Relaxed structures from a DFT study of La on Hf's site in a stack of monoclinic HfO2(010) between W(110) electrodes

They can include metastable forms and reference structures, such as a clean host or a free molecule. Learned potentials proposed many of the starting structures, and made any amorphous part.

A periodic cell (Hf55LaO112W75), relaxed in r2SCAN:
243
Lattice="10.59 0 0 -1.6816 10.0883 0 0.0803 -0.7164 30.0287" pbc="T T T"
W 0.799 6.192 0.031
W 6.161 7.584 0.009
W 5.581 2.277 0.08
W 3.243 4.262 0.143
W 8.549 5.555 0.123
W 3.356 6.893 0.082
W 4.14 0.492 2.147
W 6.872 1.172 2.137
W 9.581 1.841 2.138
W -0.234 9.911 2.148
W 1.69 2.503 2.167
W 4.402 3.186 2.223
W 7.124 3.866 2.222
W -0.747 4.514 2.193
W 1.938 5.192 2.229
W 7.386 6.555 2.204
W -0.499 7.221 2.208
W 2.217 7.904 2.213
W 4.929 8.584 2.165
W 7.658 9.24 2.161
W 4.699 5.881 2.253
W 8.115 0.171 4.385
W 0.219 0.845 4.407
W 2.925 1.515 4.411
W 5.655 2.18 4.41
W 8.365 2.85 4.407
W 0.473 3.521 4.434
W 5.91 4.879 4.429
W 8.616 5.541 4.439
W 0.729 6.223 4.439
W 3.445 6.897 4.433
W 6.174 7.579 4.417
W 8.87 8.238 4.413
W 0.975 8.922 4.404
W 3.709 9.592 4.394
W 3.181 4.195 4.462
W 4.164 0.526 6.61
W 6.881 1.176 6.606
W 9.621 1.819 6.649
W 4.697 5.904 6.635
W 2.211 7.905 6.613
W 4.973 8.6 6.604
W -0.241 9.909 6.636
W 1.691 2.518 6.738
W 4.423 3.215 6.66
W 7.154 3.863 6.664
W -0.711 4.541 6.682
W 1.936 5.192 6.675
W 7.413 6.543 6.666
W -0.521 7.195 6.672
W 7.648 9.233 6.661
W 8.415 2.866 8.701
W 3.376 6.955 8.665
W 0.87 8.948 8.715
W 3.687 9.625 8.746
W 3.234 4.283 8.829
W 8.101 0.186 8.905
W 2.983 1.593 8.861
W 5.686 2.185 8.876
W 5.933 4.889 8.857
W 0.642 6.244 8.93
W 6.129 7.557 8.858
W 8.799 8.146 8.948
W 0.13 0.728 8.976
W 0.517 3.525 9.093
W 8.576 5.466 9.076
O 2.133 0.279 10.249
O 2.334 3.097 10.274
O 4.545 4.797 10.54
O 0.024 2.004 10.607
O 5.32 -0.249 10.718
O 5.498 7.543 10.835
O 7.942 0.102 10.877
O 5.933 2.417 11.002
Hf 7.796 3.457 11.522
La 1.938 8.547 11.478
Hf 7.254 8.538 11.454
Hf 3.992 2.951 11.571
Hf 0.915 0.807 11.994
Hf 0.093 5.562 11.982
Hf 5.403 5.94 12.04
Hf 6.353 0.601 12.158
O 2.695 1.722 12.561
O 1.727 6.622 12.593
O 7.112 6.879 12.701
O 7.929 1.863 12.773
O 9.181 4.355 12.853
O 8.463 9.514 12.89
O 3.985 4.423 13.036
O 6.579 4.423 12.987
O 1.203 4.332 13.165
O 0.449 9.482 13.168
O 5.125 1.977 13.283
O -0.825 6.832 13.32
O 5.85 9.381 13.272
O 3.226 9.57 13.256
O 4.35 6.91 13.416
O 0.052 1.79 13.52
Hf 2.673 5.711 14.104
Hf 8.067 5.767 14.079
Hf 3.543 0.727 14.192
Hf 8.922 0.708 14.17
Hf 0.052 3.487 14.622
Hf 5.323 3.558 14.616
Hf -0.781 8.522 14.551
Hf 4.48 8.559 14.659
O 2.718 7.482 15.239
O 8.07 7.492 15.199
O 8.902 2.445 15.27
O 3.598 2.481 15.255
O 6.771 4.891 15.552
O 9.414 4.914 15.639
O 2.315 -0.158 15.656
O 10.278 -0.17 15.651
O 7.625 -0.131 15.69
O 1.483 4.887 15.655
O 4.126 4.908 15.703
O 4.945 -0.137 15.771
O 6.247 2.434 16.021
O 0.113 7.485 16.04
O 0.968 2.45 16.089
O 5.425 7.482 16.082
Hf 7.978 3.509 16.717
Hf 7.168 8.54 16.726
Hf 2.694 3.513 16.772
Hf 1.857 8.544 16.756
Hf 0.959 0.706 17.176
Hf 6.259 0.718 17.199
Hf 0.113 5.758 17.161
Hf 5.403 5.771 17.189
O 2.695 1.76 17.833
O 7.98 1.79 17.836
O 1.843 6.813 17.85
O 7.166 6.798 17.812
O 3.973 4.39 18.227
O 6.618 4.367 18.248
O 9.277 4.378 18.172
O 3.149 9.411 18.246
O 8.445 9.417 18.182
O 1.33 4.375 18.293
O 0.497 9.411 18.286
O 5.803 9.409 18.285
O 0.055 1.767 18.66
O 5.341 1.786 18.659
O -0.778 6.806 18.652
O 4.506 6.819 18.666
Hf 3.615 0.735 19.333
Hf 8.901 0.726 19.317
Hf 2.761 5.783 19.346
Hf 8.066 5.752 19.311
Hf 0.052 3.503 19.765
Hf 5.339 3.522 19.764
Hf -0.766 8.531 19.758
Hf 4.525 8.564 19.779
O 3.602 2.482 20.406
O 8.895 2.47 20.393
O 8.092 7.481 20.4
O 2.798 7.502 20.461
O 2.345 -0.152 20.785
O 7.624 -0.142 20.774
O 1.483 4.92 20.801
O 6.773 4.903 20.755
O 10.276 -0.155 20.853
O 4.98 -0.131 20.893
O 4.13 4.898 20.917
O 9.423 4.898 20.886
O 0.975 2.464 21.227
O 6.249 2.455 21.228
O 0.16 7.504 21.245
O 5.464 7.474 21.216
Hf 2.691 3.532 21.93
Hf 7.967 3.52 21.896
Hf 7.177 8.538 21.881
Hf 1.882 8.583 21.935
Hf 0.993 0.705 22.314
Hf 6.236 0.763 22.374
Hf 0.133 5.774 22.364
Hf 5.401 5.788 22.385
O 2.723 1.787 22.957
O 8.002 1.763 22.962
O 7.16 6.838 23.06
O 1.855 6.878 23.095
O 5.806 9.352 23.32
O 1.326 4.378 23.448
O 6.591 4.35 23.359
O 9.261 4.357 23.407
O 8.504 9.338 23.376
O 0.53 9.445 23.444
O 3.168 9.456 23.41
O 3.934 4.441 23.463
O 0.094 1.737 23.774
O -0.726 6.823 23.846
O 5.343 1.864 23.877
O 4.477 6.856 23.854
Hf 8.905 0.623 24.366
Hf 3.58 0.81 24.534
Hf 8.095 5.741 24.464
Hf 2.742 5.804 24.542
Hf -0.011 3.424 24.938
Hf 4.558 8.658 24.912
Hf 5.279 3.592 24.998
Hf -0.649 8.597 25.011
O 7.372 0.139 25.615
O 9.078 2.168 25.624
O 3.478 2.55 25.65
O 6.684 5.002 25.731
O 2.38 -0.112 25.934
O 4.947 -0.027 25.941
O 1.314 4.958 25.918
O 8.603 7.179 25.903
O 3.096 7.409 25.956
O 10.134 -0.395 26.082
O 9.263 4.63 26.136
O 3.962 4.948 26.227
O 5.852 7.608 26.285
O 0.548 7.575 26.397
O 0.857 2.414 26.507
O 6.146 2.676 26.597
Hf 2.451 3.616 27.084
Hf 1.984 8.894 27.154
Hf -0.197 5.96 27.313
Hf 6.43 0.759 27.374
Hf 9.944 1.248 27.378
Hf 7.512 4.093 27.359
Hf 7.508 8.096 27.357
Hf 4.53 6.587 27.482
O 8.258 -0.258 27.896
O 8.228 2.195 27.911
O 4.027 8.744 27.871
O 8.537 6.011 28.23
O 0.643 4.344 28.33
O 6.027 5.304 28.251
O 4.542 0.872 28.429
O 2.369 2.421 28.754
W 8.193 -0.569 29.926
W 3.029 0.726 29.865
W 8.406 2.228 29.932
W 0.55 2.733 29.939
W 8.981 7.47 29.948
W 3.759 8.734 29.872
W 0.351 0.021 29.959
W 5.863 4.191 30.021
W 1.051 8.171 29.96

A periodic cell (Hf55LaO112W75), relaxed in r2SCAN:
243
Lattice="10.59 0 0 -1.6816 10.0883 0 0.0803 -0.7164 30.0287" pbc="T T T"
W 0.817 6.2 0.028
W 6.175 7.592 0.011
W 5.601 2.288 0.078
W 3.261 4.273 0.141
W 8.566 5.569 0.114
W 3.375 6.903 0.085
W 4.163 0.503 2.144
W 6.894 1.18 2.137
W 9.602 1.85 2.134
W -0.212 9.921 2.146
W 1.712 2.513 2.165
W 4.423 3.195 2.219
W 7.147 3.878 2.217
W -0.725 4.524 2.186
W 1.959 5.201 2.226
W 7.408 6.566 2.201
W -0.478 7.232 2.205
W 2.239 7.915 2.211
W 4.951 8.594 2.165
W 7.678 9.251 2.161
W 4.722 5.892 2.253
W 8.138 0.182 4.386
W 0.241 0.853 4.405
W 2.951 1.524 4.403
W 5.681 2.192 4.407
W 8.39 2.858 4.406
W 0.496 3.53 4.427
W 5.936 4.888 4.427
W 8.643 5.551 4.434
W 0.758 6.235 4.435
W 3.473 6.906 4.429
W 6.203 7.592 4.421
W 8.895 8.247 4.409
W 1.002 8.932 4.404
W 3.736 9.601 4.394
W 3.211 4.208 4.457
W 4.189 0.552 6.6
W 6.902 1.189 6.605
W 4.733 5.915 6.636
W 2.255 7.919 6.613
W 5.002 8.609 6.613
W -0.215 9.919 6.626
W 9.646 1.836 6.652
W 1.711 2.53 6.715
W 4.443 3.222 6.661
W 7.181 3.874 6.661
W -0.688 4.557 6.676
W 1.966 5.205 6.663
W 7.448 6.558 6.662
W -0.489 7.204 6.662
W 7.687 9.246 6.681
W 8.435 2.884 8.71
W 3.425 6.947 8.667
W 0.992 8.959 8.665
W 2.918 1.545 8.847
W 3.268 4.294 8.817
W 3.71 9.649 8.777
W 8.075 0.212 8.88
W 5.711 2.199 8.857
W 5.976 4.899 8.854
W 0.696 6.215 8.923
W 6.206 7.564 8.88
W 8.859 8.189 8.932
W 0.231 0.783 8.975
W 8.654 5.498 9.046
W 0.554 3.537 9.09
O 2.35 3.096 10.249
O 4.585 4.777 10.539
O 0.044 2.051 10.595
O -1.575 9.422 10.659
O 3.703 9.708 10.74
O 5.53 7.537 10.822
O 7.978 0.146 10.876
O 5.924 2.376 10.993
La 1.9 8.549 11.438
Hf 3.987 2.926 11.542
Hf 7.773 3.438 11.523
Hf 7.246 8.584 11.536
Hf 0.847 0.793 12.014
Hf 0.078 5.554 11.981
Hf 5.392 5.937 12.04
Hf 6.338 0.588 12.157
O 2.681 1.664 12.489
O 1.697 6.638 12.596
O 7.089 6.882 12.728
O 7.891 1.862 12.809
O 9.16 4.35 12.851
O 3.962 4.407 13.02
O 6.559 4.417 12.98
O 0.408 9.477 13.142
O 8.408 9.494 13.079
O 1.188 4.325 13.161
O 3.193 9.553 13.249
O 5.097 1.959 13.27
O -0.856 6.837 13.304
O 5.825 9.355 13.251
O 4.325 6.899 13.407
O 0.006 1.79 13.513
Hf 2.654 5.7 14.088
Hf 8.054 5.761 14.086
Hf 3.514 0.712 14.171
Hf 8.876 0.706 14.215
Hf 0.035 3.488 14.627
Hf 5.301 3.544 14.604
Hf -0.819 8.531 14.555
Hf 4.446 8.54 14.656
O 3.567 2.472 15.229
O 2.705 7.465 15.243
O 8.062 7.471 15.229
O 8.898 2.447 15.297
O 2.284 -0.168 15.639
O 1.465 4.879 15.649
O 6.752 4.878 15.551
O 9.4 4.912 15.638
O 10.242 -0.17 15.706
O 7.586 -0.148 15.686
O 4.108 4.893 15.694
O 4.914 -0.146 15.764
O 6.224 2.422 16.014
O 0.098 7.476 16.043
O 0.954 2.44 16.082
O 5.409 7.47 16.077
Hf 7.955 3.505 16.727
Hf 1.831 8.535 16.748
Hf 7.147 8.528 16.741
Hf 2.678 3.503 16.762
Hf 0.938 0.699 17.184
Hf 6.23 0.708 17.197
Hf 0.097 5.756 17.16
Hf 5.383 5.76 17.184
O 2.684 1.753 17.826
O 7.954 1.78 17.837
O 7.143 6.789 17.822
O 1.826 6.808 17.85
O 3.957 4.382 18.221
O 6.599 4.359 18.25
O 9.258 4.372 18.173
O 3.129 9.404 18.242
O 8.424 9.403 18.208
O 1.315 4.366 18.288
O 0.478 9.406 18.282
O 5.781 9.402 18.282
O 0.035 1.763 18.658
O 5.324 1.78 18.658
O -0.794 6.8 18.654
O 4.488 6.812 18.662
Hf 3.599 0.728 19.33
Hf 8.881 0.721 19.318
Hf 8.052 5.746 19.315
Hf 2.747 5.775 19.341
Hf 0.039 3.499 19.764
Hf 5.324 3.514 19.765
Hf -0.782 8.526 19.76
Hf 4.508 8.554 19.777
O 3.588 2.475 20.403
O 8.883 2.466 20.393
O 8.082 7.472 20.407
O 2.786 7.494 20.459
O 2.331 -0.158 20.782
O 7.61 -0.149 20.772
O 1.472 4.913 20.797
O 6.76 4.896 20.756
O 10.261 -0.159 20.859
O 4.967 -0.138 20.89
O 4.118 4.892 20.914
O 9.412 4.892 20.887
O 6.239 2.448 21.226
O 0.964 2.459 21.224
O 0.151 7.497 21.245
O 5.453 7.469 21.213
Hf 2.681 3.527 21.928
Hf 7.958 3.514 21.897
Hf 7.167 8.534 21.881
Hf 1.872 8.577 21.932
Hf 0.985 0.701 22.313
Hf 6.228 0.756 22.371
Hf 0.126 5.768 22.361
Hf 5.392 5.782 22.382
O 2.717 1.783 22.955
O 7.995 1.757 22.96
O 7.151 6.831 23.057
O 1.851 6.872 23.091
O 5.799 9.348 23.319
O 6.583 4.345 23.356
O 1.32 4.373 23.445
O 9.254 4.35 23.409
O 8.498 9.333 23.378
O 0.524 9.441 23.44
O 3.162 9.449 23.408
O 3.928 4.436 23.461
O 0.089 1.734 23.774
O -0.729 6.818 23.842
O 5.339 1.857 23.874
O 4.473 6.852 23.854
Hf 8.901 0.622 24.365
Hf 3.577 0.804 24.531
Hf 8.09 5.739 24.46
Hf 2.739 5.8 24.539
Hf -0.014 3.421 24.939
Hf 4.555 8.654 24.911
Hf 5.278 3.587 24.995
Hf -0.654 8.592 25.005
O 7.371 0.134 25.614
O 9.076 2.166 25.624
O 3.479 2.545 25.647
O 6.683 4.997 25.727
O 2.379 -0.119 25.931
O 4.944 -0.03 25.939
O 1.315 4.954 25.913
O 8.588 7.184 25.882
O 3.093 7.404 25.956
O 10.135 -0.396 26.082
O 9.264 4.63 26.146
O 3.964 4.944 26.225
O 5.851 7.607 26.286
O 0.541 7.569 26.396
O 0.858 2.412 26.506
O 6.15 2.674 26.594
Hf 2.456 3.614 27.079
Hf 1.983 8.886 27.15
Hf -0.189 5.954 27.32
Hf 6.435 0.756 27.372
Hf 9.948 1.246 27.38
Hf 7.511 4.089 27.357
Hf 7.512 8.091 27.352
Hf 4.531 6.584 27.482
O 8.265 -0.259 27.895
O 8.232 2.193 27.911
O 4.03 8.744 27.866
O 6.037 5.313 28.247
O 8.541 6.056 28.221
O 0.667 4.345 28.329
O 4.561 0.882 28.433
O 2.387 2.427 28.753
W 8.208 -0.564 29.923
W 3.046 0.734 29.862
W 8.424 2.236 29.93
W 0.567 2.737 29.933
W 9.001 7.48 29.949
W 3.777 8.743 29.869
W 0.369 0.03 29.958
W 5.881 4.199 30.021
W 1.066 8.179 29.96

A periodic cell (Hf55LaO112W75), relaxed in r2SCAN:
243
Lattice="10.59 0 0 -1.6816 10.0883 0 0.0803 -0.7164 30.0287" pbc="T T T"
W 0.77 6.167 0.025
W 6.137 7.554 0.005
W 5.543 2.247 0.071
W 3.209 4.236 0.141
W 8.515 5.515 0.13
W 3.325 6.863 0.072
W 4.101 0.466 2.144
W 6.834 1.141 2.134
W 9.54 1.812 2.132
W -0.273 9.883 2.135
W 1.654 2.475 2.165
W 4.364 3.157 2.221
W 7.077 3.835 2.219
W 9.805 4.484 2.187
W 1.904 5.161 2.226
W 4.655 5.852 2.248
W 7.339 6.528 2.197
W -0.536 7.191 2.195
W 2.178 7.874 2.203
W 4.887 8.556 2.162
W 7.616 9.211 2.155
W 8.067 0.141 4.379
W 0.178 0.817 4.391
W 2.885 1.483 4.4
W 5.601 2.15 4.415
W 8.322 2.821 4.401
W 0.435 3.487 4.428
W 5.86 4.849 4.432
W 8.568 5.51 4.424
W 0.688 6.192 4.43
W 3.405 6.864 4.43
W 6.123 7.545 4.416
W 8.824 8.209 4.392
W 0.941 8.893 4.394
W 3.67 9.557 4.387
W 3.139 4.168 4.465
W 4.128 0.51 6.602
W 6.832 1.141 6.601
W 9.569 1.802 6.636
W 7.079 3.827 6.641
W -0.57 7.174 6.629
W 2.189 7.883 6.605
W 4.933 8.563 6.61
W 7.601 9.204 6.645
W -0.281 9.887 6.603
W 1.644 2.506 6.719
W 4.363 3.178 6.682
W 9.808 4.518 6.657
W 1.887 5.159 6.676
W 4.628 5.854 6.671
W 7.362 6.514 6.659
W 8.309 2.864 8.682
W 3.318 6.912 8.688
W 0.87 8.889 8.653
W 0.579 6.248 8.816
W 3.666 9.594 8.768
W 8.067 0.183 8.907
W 0.15 0.733 8.878
W 2.969 1.469 8.859
W 5.648 2.173 8.888
W 5.858 4.874 8.876
W 8.534 5.487 8.94
W 6.113 7.535 8.89
W 8.807 8.191 8.916
W 3.05 4.232 8.996
W 0.487 3.473 9.088
O 0.118 1.915 10.522
O 4.492 4.793 10.535
O 3.675 9.657 10.728
O 1.875 3.953 10.825
O 5.527 7.553 10.832
O 7.928 0.15 10.869
O 2.849 1.184 10.902
O 5.758 2.386 10.974
Hf 7.752 3.441 11.517
La 1.808 8.627 11.457
Hf 7.262 8.603 11.486
Hf 3.719 2.937 11.626
Hf 0.446 5.344 11.784
Hf 5.398 5.925 12.041
Hf 6.265 0.621 12.132
Hf 1.04 0.996 12.097
O 1.945 6.569 12.409
O 9.222 4.461 12.549
O 7.173 6.881 12.62
O 7.825 1.899 12.791
O 8.493 9.594 12.865
O 6.615 4.444 12.953
O 2.466 2.07 13.12
O 4.014 4.46 13.09
O 5.847 9.41 13.23
O 0.463 9.604 13.179
O 5.058 2 13.277
O -0.666 6.84 13.321
O 3.195 9.591 13.264
O -0.11 1.941 13.41
O 1.233 4.441 13.37
O 4.444 6.923 13.466
Hf 8.206 5.805 13.966
Hf 8.919 0.735 14.139
Hf 2.722 5.757 14.138
Hf 3.569 0.797 14.281
Hf -0.731 8.505 14.525
Hf 5.365 3.594 14.614
Hf 4.505 8.595 14.646
Hf 0.127 3.465 14.721
O 8.105 7.512 15.128
O 2.722 7.526 15.221
O 8.97 2.437 15.315
O 3.78 2.47 15.453
O 6.839 4.917 15.506
O 10.308 -0.146 15.625
O 9.48 4.918 15.599
O 2.353 -0.155 15.697
O 7.656 -0.111 15.666
O 4.178 4.951 15.712
O 4.988 -0.126 15.798
O 1.562 4.904 15.762
O 6.347 2.444 15.981
O 1.078 2.415 16.081
O 0.132 7.508 16.07
O 5.454 7.525 16.087
Hf 8.008 3.546 16.691
Hf 7.212 8.562 16.686
Hf 2.763 3.531 16.825
Hf 1.894 8.563 16.779
Hf 0.991 0.688 17.194
Hf 6.3 0.756 17.196
Hf 0.161 5.777 17.169
Hf 5.452 5.81 17.177
O 7.229 6.821 17.779
O 2.682 1.78 17.91
O 7.996 1.829 17.856
O 1.882 6.834 17.868
O 6.654 4.398 18.24
O 9.317 4.403 18.156
O 8.475 9.425 18.174
O 1.369 4.394 18.341
O 4.019 4.42 18.251
O 0.529 9.414 18.307
O 3.179 9.434 18.268
O 5.838 9.433 18.27
O 0.06 1.788 18.642
O 5.353 1.821 18.641
O -0.736 6.816 18.678
O 4.547 6.841 18.668
Hf 8.924 0.745 19.302
Hf 8.101 5.769 19.298
Hf 3.645 0.752 19.351
Hf 2.794 5.802 19.365
Hf 0.079 3.514 19.767
Hf 5.374 3.546 19.762
Hf -0.741 8.54 19.767
Hf 4.557 8.587 19.771
O 3.652 2.496 20.436
O 8.925 2.478 20.404
O 8.109 7.494 20.398
O 2.829 7.521 20.472
O 2.371 -0.139 20.801
O 7.649 -0.128 20.769
O 1.514 4.942 20.83
O 6.803 4.919 20.752
O 5.01 -0.117 20.904
O 10.299 -0.143 20.855
O 4.159 4.917 20.924
O 9.45 4.911 20.883
O 1.009 2.473 21.22
O 6.282 2.467 21.222
O 5.488 7.49 21.219
O 0.179 7.519 21.261
Hf 2.717 3.544 21.932
Hf 7.991 3.533 21.887
Hf 1.905 8.594 21.94
Hf 7.196 8.552 21.874
Hf 1.011 0.716 22.314
Hf 6.253 0.781 22.373
Hf 0.152 5.785 22.368
Hf 5.423 5.806 22.386
O 2.728 1.804 22.972
O 8.014 1.779 22.968
O 1.866 6.893 23.107
O 7.177 6.856 23.069
O 5.818 9.365 23.317
O 6.609 4.365 23.361
O 9.276 4.369 23.404
O 8.518 9.347 23.382
O 3.181 9.47 23.417
O 1.34 4.39 23.462
O 3.948 4.453 23.469
O 0.543 9.457 23.453
O 0.096 1.748 23.767
O 5.349 1.878 23.875
O -0.716 6.831 23.859
O 4.488 6.866 23.855
Hf 8.911 0.631 24.358
Hf 3.588 0.821 24.535
Hf 8.105 5.744 24.463
Hf 2.75 5.812 24.546
Hf -0.002 3.431 24.93
Hf 4.565 8.668 24.904
Hf 5.284 3.603 24.995
Hf -0.638 8.606 25.012
O 7.38 0.145 25.616
O 9.084 2.171 25.624
O 3.482 2.561 25.657
O 6.686 5.012 25.734
O 2.384 -0.096 25.937
O 4.956 -0.021 25.94
O 1.315 4.968 25.93
O 8.629 7.17 25.935
O 3.102 7.42 25.955
O 10.136 -0.395 26.09
O 9.263 4.627 26.12
O 3.962 4.955 26.229
O 5.856 7.61 26.288
O 0.557 7.591 26.403
O 0.857 2.417 26.503
O 6.141 2.681 26.597
Hf 2.448 3.619 27.088
Hf 1.987 8.912 27.157
Hf -0.209 5.968 27.287
Hf 6.422 0.765 27.368
Hf 9.942 1.259 27.364
Hf 7.512 4.095 27.357
Hf 7.507 8.108 27.355
Hf 4.526 6.592 27.475
O 8.243 -0.259 27.9
O 8.22 2.19 27.907
O 4.022 8.741 27.881
O 8.538 5.944 28.246
O 0.598 4.34 28.331
O 6.012 5.296 28.256
O 4.505 0.855 28.41
O 2.331 2.404 28.747
W 8.159 -0.593 29.927
W 2.995 0.704 29.852
W 8.368 2.197 29.929
W 0.523 2.701 29.937
W 8.947 7.435 29.938
W 3.727 8.705 29.876
W 0.317 -0.01 29.956
W 5.829 4.162 30.012
W 1.018 8.149 29.955

A periodic cell (Hf55LaO112W75), relaxed in r2SCAN:
243
Lattice="10.59 0 0 -1.6816 10.0883 0 0.0803 -0.7164 30.0287" pbc="T T T"
W 0.838 6.183 0.031
W 6.196 7.577 0.005
W 5.622 2.27 0.082
W 3.282 4.255 0.142
W 8.588 5.552 0.117
W 3.397 6.887 0.085
W 4.189 0.482 2.148
W 6.922 1.16 2.14
W 9.629 1.832 2.139
W -0.187 9.9 2.146
W 1.736 2.493 2.164
W 4.451 3.176 2.22
W 7.176 3.857 2.22
W -0.699 4.505 2.191
W 1.985 5.18 2.229
W 7.436 6.546 2.203
W -0.451 7.212 2.21
W 2.265 7.895 2.213
W 4.979 8.575 2.165
W 7.706 9.231 2.162
W 4.75 5.873 2.253
W 8.168 0.159 4.389
W 0.272 0.829 4.411
W 2.983 1.5 4.402
W 5.714 2.169 4.409
W 8.422 2.835 4.415
W 0.526 3.509 4.436
W 5.972 4.861 4.425
W 8.675 5.53 4.443
W 0.787 6.214 4.441
W 3.505 6.883 4.427
W 6.236 7.568 4.426
W 8.926 8.224 4.414
W 1.031 8.908 4.41
W 3.768 9.576 4.395
W 3.242 4.185 4.454
W 4.222 0.523 6.605
W 6.933 1.161 6.617
W 4.778 5.886 6.627
W 2.296 7.894 6.612
W 5.037 8.586 6.612
W -0.183 9.895 6.622
W 9.669 1.811 6.654
W 1.746 2.504 6.714
W 4.474 3.188 6.657
W 7.22 3.852 6.679
W -0.646 4.538 6.689
W 1.999 5.187 6.667
W 7.488 6.533 6.665
W -0.455 7.176 6.687
W 7.723 9.221 6.688
W 3.53 6.911 8.637
W 8.476 2.849 8.729
W 1.032 8.951 8.666
W 3.32 4.253 8.794
W 3.74 9.614 8.805
W 8.097 0.177 8.886
W 2.961 1.51 8.883
W 5.722 2.176 8.87
W 5.996 4.88 8.854
W 6.26 7.537 8.875
W 0.275 0.74 8.961
W 0.589 3.465 9.005
W 0.808 6.197 8.974
W 8.903 8.165 8.968
W 8.712 5.5 9.134
O 2.319 3.144 10.239
O 0.027 2.043 10.543
O 4.529 4.808 10.558
O -1.558 9.415 10.674
O 5.587 7.505 10.811
O 3.734 9.564 10.764
O 8.005 0.111 10.893
O 5.891 2.382 10.992
O 1.367 6.291 11.021
Hf 3.943 2.941 11.514
Hf 7.699 3.492 11.503
La 1.931 8.413 11.519
Hf 7.264 8.556 11.549
Hf -0.332 5.584 11.763
Hf 0.841 0.822 11.99
Hf 6.321 0.595 12.109
Hf 5.316 5.959 12.053
O 2.593 1.795 12.576
O 7.843 1.887 12.796
O 6.922 6.949 12.886
O 9.088 4.314 12.971
O 6.498 4.452 12.982
O 3.921 4.423 13.059
O 0.413 9.499 13.114
O 8.387 9.556 13.087
O 1.084 4.804 13.232
O -0.926 6.939 13.175
O 3.983 7.002 13.168
O 3.153 9.62 13.242
O 5.062 1.982 13.255
O 5.777 9.386 13.255
O -0.024 1.888 13.455
Hf 3.471 0.761 14.149
Hf 7.993 5.781 14.118
Hf 8.843 0.771 14.189
Hf 2.687 5.65 14.219
Hf -0.852 8.576 14.542
Hf 5.289 3.53 14.591
Hf 0.007 3.579 14.575
Hf 4.393 8.578 14.609
O 2.623 7.481 15.173
O 3.572 2.487 15.269
O 8.903 2.486 15.302
O 8.077 7.486 15.255
O 2.253 -0.142 15.623
O 6.723 4.884 15.555
O 9.38 4.958 15.643
O 7.561 -0.126 15.675
O 10.212 -0.143 15.688
O 1.453 4.869 15.716
O 4.068 4.932 15.66
O 4.898 -0.166 15.758
O 6.221 2.423 15.999
O 0.927 2.456 16.047
O 0.079 7.489 16.012
O 5.374 7.457 15.987
Hf 7.942 3.512 16.732
Hf 1.787 8.559 16.746
Hf 7.113 8.559 16.717
Hf 2.638 3.484 16.794
Hf 0.893 0.726 17.168
Hf 6.206 0.714 17.192
Hf 0.07 5.778 17.165
Hf 5.364 5.788 17.186
O 2.634 1.756 17.844
O 7.924 1.792 17.84
O 1.807 6.827 17.835
O 7.093 6.819 17.815
O 3.938 4.402 18.201
O 6.574 4.382 18.242
O 9.233 4.39 18.173
O 3.096 9.42 18.238
O 8.389 9.422 18.189
O 1.29 4.385 18.309
O 0.446 9.413 18.262
O 5.747 9.41 18.267
O 0.001 1.785 18.645
O 5.29 1.798 18.638
O -0.828 6.823 18.642
O 4.457 6.837 18.64
Hf 3.577 0.734 19.335
Hf 8.858 0.732 19.318
Hf 2.723 5.787 19.34
Hf 8.024 5.764 19.31
Hf 0.016 3.511 19.774
Hf 5.307 3.523 19.763
Hf -0.805 8.542 19.758
Hf 4.486 8.568 19.779
O 3.572 2.487 20.398
O 8.864 2.475 20.395
O 8.059 7.488 20.398
O 2.765 7.505 20.452
O 6.742 4.906 20.749
O 2.311 -0.151 20.774
O 7.589 -0.141 20.764
O 10.243 -0.144 20.849
O 1.455 4.927 20.803
O 4.947 -0.126 20.886
O 4.1 4.906 20.9
O 9.39 4.908 20.88
O 0.95 2.467 21.219
O 6.222 2.456 21.217
O 0.131 7.508 21.236
O 5.434 7.477 21.203
Hf 2.665 3.536 21.931
Hf 7.94 3.526 21.9
Hf 7.149 8.545 21.883
Hf 1.854 8.585 21.937
Hf 0.969 0.709 22.315
Hf 6.213 0.766 22.374
Hf 0.111 5.777 22.362
Hf 5.377 5.79 22.38
O 2.704 1.789 22.953
O 7.979 1.767 22.958
O 7.138 6.839 23.05
O 1.837 6.88 23.089
O 5.786 9.358 23.313
O 1.308 4.382 23.443
O 6.568 4.354 23.351
O 9.243 4.362 23.402
O 8.485 9.345 23.366
O 0.511 9.45 23.437
O 3.15 9.455 23.404
O 3.918 4.443 23.454
O 0.077 1.746 23.767
O -0.741 6.832 23.836
O 4.462 6.861 23.847
O 5.329 1.865 23.87
Hf 8.894 0.632 24.367
Hf 3.571 0.81 24.534
Hf 2.732 5.807 24.54
Hf 8.083 5.751 24.461
Hf -0.017 3.429 24.945
Hf 4.552 8.658 24.917
Hf 5.275 3.591 25.002
Hf -0.656 8.596 25.013
O 7.371 0.136 25.613
O 9.072 2.175 25.624
O 3.479 2.548 25.647
O 6.687 4.996 25.726
O 2.379 -0.117 25.932
O 4.943 -0.027 25.937
O 1.319 4.957 25.914
O 8.586 7.189 25.883
O 3.094 7.405 25.956
O 10.134 -0.389 26.071
O 9.27 4.64 26.139
O 3.966 4.946 26.219
O 5.853 7.607 26.276
O 0.542 7.571 26.393
O 0.86 2.414 26.501
O 6.155 2.672 26.588
Hf 2.457 3.617 27.087
Hf 1.987 8.887 27.154
Hf -0.177 5.955 27.331
Hf 6.441 0.756 27.378
Hf 9.954 1.242 27.384
Hf 7.523 4.085 27.356
Hf 7.512 8.089 27.357
Hf 4.541 6.582 27.484
O 8.272 -0.262 27.894
O 8.238 2.188 27.912
O 4.038 8.741 27.863
O 6.045 5.3 28.245
O 8.552 6.033 28.224
O 0.68 4.336 28.327
O 4.571 0.876 28.431
O 2.403 2.414 28.751
W 8.229 -0.577 29.926
W 3.065 0.72 29.865
W 8.445 2.221 29.934
W 0.585 2.72 29.935
W 9.02 7.466 29.947
W 3.794 8.725 29.871
W 0.386 0.014 29.954
W 5.905 4.183 30.021
W 1.087 8.163 29.961
